Relaxed crystal structures

Be2Si2Sb3P (C2), relaxed in r2SCAN:
{"group": "C2", "cell": {"a": 12.541, "b": 5.649, "c": 5.632, "beta": 116.38}, "sites": [["Be", "4c", 0.116, 0, 0.8418], ["Si", "4c", 0.1187, 0.5454, 0.389], ["Sb", "2a", 0, 0.2585, 0], ["Sb", "4c", 0.2495, 0.2729, 0.7741], ["P", "2b", 0, 0.7866, 0.5]]}

Be2Ge2Sb3P (C2), relaxed in r2SCAN:
{"group": "C2", "cell": {"a": 12.745, "b": 5.708, "c": 5.693, "beta": 116.5}, "sites": [["Be", "4c", 0.1155, 0, 0.8409], ["Ge", "4c", 0.1199, 0.5452, 0.3889], ["Sb", "2a", 0, 0.2495, 0], ["Sb", "4c", 0.2492, 0.2717, 0.784], ["P", "2b", 0, 0.7964, 0.5]]}

Be2Ge2Sb3P (C2), relaxed in HSEsol:
{"group": "C2", "cell": {"a": 12.611, "b": 5.651, "c": 5.636, "beta": 116.45}, "sites": [["Be", "4c", 0.1157, 0, 0.8419], ["Ge", "4c", 0.1198, 0.5439, 0.389], ["Sb", "2a", 0, 0.2488, 0], ["Sb", "4c", 0.2494, 0.2708, 0.7838], ["P", "2b", 0, 0.7956, 0.5]]}
